Relaxed structures: CdPSe3 on PtSSe

In the stack, the two sheets are strained by up to about 3% to share a cell.

The stack (Cd8P8Pt13S13Se37), relaxed in r2SCAN+rVV10:
79
Lattice="13.0253 0 0 -6.5126 11.2802 0 0 0 23.6585" pbc="T T F"
S 7.518 0.286 7.003
S 4.005 1.155 7.003
S 0.499 2.024 7.005
S 10.021 2.894 7.002
S 6.511 3.761 7.002
S 3.001 4.626 7.004
S -0.5 5.497 7.003
S 9.019 6.369 7.004
S 5.511 7.231 7.004
S 2.005 8.097 7.003
S -1.502 8.966 7.004
S -5.01 9.835 7.007
S 4.511 10.7 7.005
Pt 0 0 8.229
Pt 9.521 0.867 8.222
Pt 6.012 1.734 8.218
Pt 2.502 2.602 8.224
Pt -1.002 3.472 8.226
Pt 8.516 4.341 8.219
Pt 5.007 5.205 8.22
Pt 1.502 6.073 8.226
Pt -2.003 6.944 8.226
Pt 7.514 7.811 8.226
Pt 4.009 8.676 8.227
Pt 0.504 9.543 8.223
Pt -3.006 10.412 8.227
Se 2.005 0.577 9.579
Se 11.524 1.451 9.576
Se 8.017 2.315 9.559
Se 4.505 3.177 9.565
Se 1 4.05 9.576
Se -2.508 4.921 9.573
Se 7.008 5.784 9.566
Se 3.504 6.649 9.577
Se 0.002 7.52 9.579
Se -3.506 8.387 9.577
Se 6.011 9.256 9.58
Se 2.51 10.125 9.572
Se -0.996 10.989 9.569
Se 4.574 0.124 13.113
Se 11.09 0.118 13.098
Se 1.388 2.137 13.099
Se 7.898 2.134 13.124
Se -1.778 3.89 13.104
Se 4.734 3.901 13.112
Se 1.325 5.762 13.102
Se 7.846 5.76 13.117
Se -1.866 7.778 13.103
Se 4.645 7.778 13.106
Se -5.04 9.533 13.098
Se 1.468 9.529 13.11
P 0.312 3.93 13.753
P 6.824 3.933 13.762
P -2.949 9.57 13.753
P 3.565 9.57 13.753
Cd 0.309 0.17 14.827
Cd 6.821 0.169 14.831
Cd -2.948 5.809 14.829
Cd 3.564 5.811 14.829
Cd 3.566 2.049 14.946
Cd 10.081 2.051 14.946
Cd 0.311 7.69 14.944
Cd 6.823 7.692 14.946
P 0.311 3.931 16.017
P 6.823 3.931 16.022
P -2.948 9.57 16.018
P 3.565 9.57 16.018
Se 2.488 0.082 16.661
Se 9.002 0.083 16.66
Se -0.703 2.1 16.659
Se 5.809 2.101 16.661
Se 2.402 3.966 16.661
Se 8.915 3.966 16.663
Se -0.768 5.723 16.659
Se 5.745 5.724 16.662
Se -3.96 7.74 16.66
Se 2.553 7.739 16.661
Se -0.856 9.607 16.66
Se 5.657 9.607 16.659
